Relaxed structures from a DFT study of one Kr atom on free-standing monolayer h-BN with a ten-atom hole (two fused rings) whose 8 rim atoms each carry one H; the relaxed defect's two sides differ

They can include metastable forms, forms that only their symmetry keeps from distorting, and reference structures, such as a clean host or a free molecule. Many lattices were held, and may come from another functional. Learned potentials proposed many of the starting structures, and made any amorphous part.

A sheet (43 B, 8 H, 1 Kr and 43 N atoms), relaxed in r2SCAN+rVV10:
95
Lattice="14.9898 8.6544 0 -14.9898 8.6544 0 0 0 14" pbc="T T F"
H 12.922 8.478 5.219
N -3.123 1.813 5.277
H -0.871 1.894 5.252
B -4.377 2.537 5.319
B -1.884 2.531 5.285
N -1.866 3.959 5.333
B 10.626 6.853 5.324
N 8.132 8.3 5.343
N 10.636 8.307 5.281
B 9.378 9.022 5.315
B 11.864 9.035 5.255
N 9.374 10.464 5.331
N -3.161 14.758 5.34
H -2.291 15.263 5.32
H 0.636 3.022 5.38
N -6.86 3.971 5.413
N -4.366 3.974 5.353
N 0.638 4.028 5.39
B -5.615 4.695 5.396
B -3.115 4.691 5.357
B -0.612 4.694 5.37
B 1.888 4.698 5.438
B 6.886 4.694 5.443
N -5.61 6.135 5.425
N -3.112 6.131 5.39
N -0.616 6.137 5.397
N 1.89 6.141 5.438
N 4.388 6.138 5.444
N 6.883 6.136 5.411
N 9.375 6.135 5.366
B -4.361 6.854 5.416
B -1.863 6.855 5.403
B 0.637 6.855 5.426
B 3.137 6.859 5.446
B 5.635 6.858 5.423
B 8.13 6.857 5.37
N -4.361 8.295 5.435
N -1.863 8.296 5.426
N 0.637 8.297 5.447
N 5.635 8.3 5.417
B -3.112 9.016 5.433
B -0.613 9.014 5.447
B 4.385 9.021 5.447
B 6.883 9.02 5.387
N -3.112 10.456 5.44
N 6.881 10.462 5.405
B -4.362 11.179 5.438
B 8.125 11.185 5.382
N -6.858 12.625 5.439
N -4.364 12.618 5.417
B -5.61 13.346 5.406
B -3.116 13.341 5.403
B 3.164 2.548 5.548
N 3.144 3.972 5.484
N 5.638 3.973 5.481
B -8.109 4.692 5.467
B 4.392 4.698 5.47
N -8.103 6.133 5.495
B -9.352 6.854 5.548
B -6.858 6.855 5.468
N -6.858 8.297 5.482
N 3.137 8.299 5.453
B -8.107 9.019 5.516
B -5.61 9.017 5.458
B 1.886 9.018 5.465
N -8.104 10.463 5.505
N -5.61 10.459 5.456
N -0.613 10.456 5.47
N 1.886 10.458 5.495
N 4.384 10.461 5.47
B -9.349 11.186 5.518
B -6.857 11.183 5.467
B -1.863 11.173 5.454
B 0.636 11.175 5.504
B 3.135 11.182 5.505
B 5.633 11.182 5.456
N -1.859 12.617 5.452
N 0.63 12.619 5.546
N 3.136 12.621 5.549
N 5.636 12.622 5.49
B -0.615 13.312 5.511
B 4.388 13.343 5.544
H -0.618 14.507 5.533
H 2.127 1.954 5.585
N -10.591 6.125 5.583
B -11.841 6.847 5.646
N -9.352 8.299 5.559
B -10.605 9.017 5.604
N -10.603 10.47 5.568
B 1.887 13.347 5.59
N -11.811 8.269 5.672
H -12.683 8.773 5.705
N 1.932 14.765 5.666
H 1.06 15.268 5.697
Kr 9.373 8.295 8.781

A sheet (43 B, 8 H, 1 Kr and 43 N atoms), relaxed in r2SCAN+rVV10:
95
Lattice="14.9898 8.6544 0 -14.9898 8.6544 0 0 0 14" pbc="T T F"
N -11.819 8.264 5.71
H -12.691 8.768 5.663
N 1.922 14.758 5.729
H 1.049 15.261 5.685
B -11.851 6.842 5.755
B -10.617 9.013 5.829
H 2.114 1.948 5.896
B 3.151 2.543 5.935
N -10.603 6.121 5.851
B -9.364 6.85 5.903
N -9.364 8.295 5.895
N -10.616 10.466 5.896
N 0.617 12.616 5.936
N 3.123 12.617 5.914
B 1.875 13.343 5.856
B 4.375 13.339 5.913
N 3.13 3.967 6.02
N 5.624 3.969 6.019
B -8.122 4.689 6.01
B 4.378 4.694 6.034
N -8.116 6.13 5.977
B -6.872 6.852 6.021
N -6.871 8.294 6.012
B -8.12 9.015 5.964
B 1.873 9.015 6.047
N -8.118 10.459 5.985
N -0.626 10.454 6.05
N 1.873 10.455 6.005
N 4.371 10.458 6.023
B -9.363 11.182 5.967
B -6.87 11.179 6.039
B 0.624 11.172 5.997
B 3.122 11.179 5.981
B 5.619 11.179 6.029
N 5.623 12.618 5.984
B -0.627 13.31 5.988
H -0.629 14.506 5.964
H 0.623 3.017 6.129
N -6.873 3.968 6.072
N -4.379 3.971 6.134
N 0.625 4.024 6.123
B -5.628 4.692 6.094
B -3.128 4.688 6.137
B -0.625 4.691 6.134
B 1.875 4.694 6.074
B 6.873 4.69 6.061
N -5.623 6.132 6.073
N -3.126 6.129 6.119
N -0.629 6.134 6.117
N 1.877 6.137 6.078
N 4.374 6.134 6.065
N 6.87 6.132 6.089
N 9.362 6.131 6.132
B -4.374 6.851 6.093
B -1.876 6.852 6.113
B 0.624 6.852 6.092
B 3.124 6.855 6.067
B 5.622 6.854 6.079
B 8.117 6.852 6.118
N -4.374 8.292 6.082
N -1.876 8.293 6.097
N 0.624 8.294 6.074
N 3.124 8.296 6.058
N 5.621 8.296 6.081
N 8.119 8.296 6.127
B -5.623 9.014 6.052
B -3.125 9.013 6.09
B -0.625 9.012 6.075
B 4.372 9.017 6.055
B 6.869 9.017 6.097
B 9.365 9.019 6.149
N -5.623 10.455 6.059
N -3.125 10.454 6.087
N 6.867 10.458 6.08
N 9.361 10.461 6.14
B -4.375 11.175 6.084
B -1.875 11.17 6.069
B 8.112 11.182 6.099
N -6.871 12.621 6.07
N -4.376 12.614 6.104
N -1.87 12.615 6.069
B -5.622 13.342 6.105
B -3.128 13.338 6.118
N -3.136 1.81 6.172
H -0.884 1.89 6.169
B -4.39 2.534 6.151
B -1.896 2.528 6.166
N -1.879 3.956 6.152
B 10.614 6.849 6.163
N 10.623 8.303 6.172
H 12.911 8.475 6.185
B 11.852 9.032 6.179
N -3.173 14.754 6.174
H -2.303 15.26 6.19
Kr -14.441 8.369 8.337

A sheet (43 B, 8 H, 1 Kr and 43 N atoms), relaxed in r2SCAN+rVV10:
95
Lattice="14.9898 8.6544 0 -14.9898 8.6544 0 0 0 14" pbc="T T F"
Kr 14.731 8.764 5.616
N -11.822 8.267 7.435
H -12.694 8.77 7.388
N 1.919 14.759 7.439
H 1.048 15.263 7.392
B -11.853 6.844 7.472
H 2.107 1.952 7.638
N -10.605 6.123 7.571
B -9.366 6.852 7.633
N -9.367 8.298 7.622
B -10.62 9.017 7.557
N -10.621 10.469 7.631
N 0.613 12.619 7.638
N 3.12 12.618 7.626
B 1.872 13.344 7.562
B 4.373 13.34 7.635
B 3.145 2.546 7.686
N -8.119 6.132 7.725
B -8.123 9.019 7.699
N -8.121 10.463 7.722
N 1.869 10.457 7.728
B -9.367 11.186 7.709
B 0.62 11.175 7.715
B 3.118 11.181 7.704
N 5.62 12.62 7.726
B -0.632 13.313 7.694
H -0.636 14.509 7.651
N 3.124 3.968 7.794
N 5.619 3.972 7.773
B -8.125 4.691 7.772
B 4.373 4.696 7.799
B 6.868 4.693 7.826
N 4.369 6.136 7.83
B -6.875 6.855 7.781
B 3.119 6.857 7.833
N -6.874 8.297 7.758
N 0.619 8.296 7.835
N 3.119 8.298 7.806
B -5.627 9.017 7.803
B -0.63 9.015 7.831
B 1.869 9.016 7.789
B 4.368 9.019 7.805
N -5.626 10.46 7.803
N -3.129 10.458 7.832
N -0.63 10.457 7.779
N 4.367 10.46 7.762
B -6.874 11.183 7.785
B -4.378 11.18 7.832
B -1.879 11.175 7.803
B 5.616 11.181 7.783
N -6.874 12.626 7.83
N -1.874 12.62 7.799
N -6.878 3.971 7.874
B -5.633 4.696 7.92
B 1.869 4.695 7.885
N -5.628 6.135 7.866
N 1.871 6.138 7.867
N 6.866 6.135 7.872
B -4.378 6.854 7.891
B -1.88 6.856 7.933
B 0.619 6.854 7.889
B 5.617 6.857 7.851
B 8.113 6.856 7.931
N -4.378 8.296 7.85
N -1.88 8.296 7.874
N 5.617 8.299 7.851
B -3.129 9.016 7.853
B 6.865 9.02 7.891
N 6.863 10.461 7.867
B 8.107 11.185 7.92
N -4.379 12.62 7.867
B -5.626 13.347 7.886
B -3.131 13.344 7.888
H 0.619 3.019 8.03
N -4.386 3.976 8.022
N 0.621 4.025 7.996
B -3.134 4.693 8.032
B -0.63 4.694 8.032
N -3.131 6.133 7.955
N -0.634 6.137 7.957
N 9.359 6.136 7.955
B 10.61 6.854 8.032
N 8.114 8.3 7.955
B 9.359 9.023 8.033
N 9.354 10.465 8.022
N -3.176 14.759 7.999
H -2.305 15.264 8.035
B -4.398 2.54 8.084
N -1.886 3.963 8.115
N 10.615 8.307 8.116
N -3.148 1.818 8.216
B -1.909 2.539 8.247
B 11.837 9.038 8.249
H -0.9 1.91 8.381
H 12.886 8.479 8.384
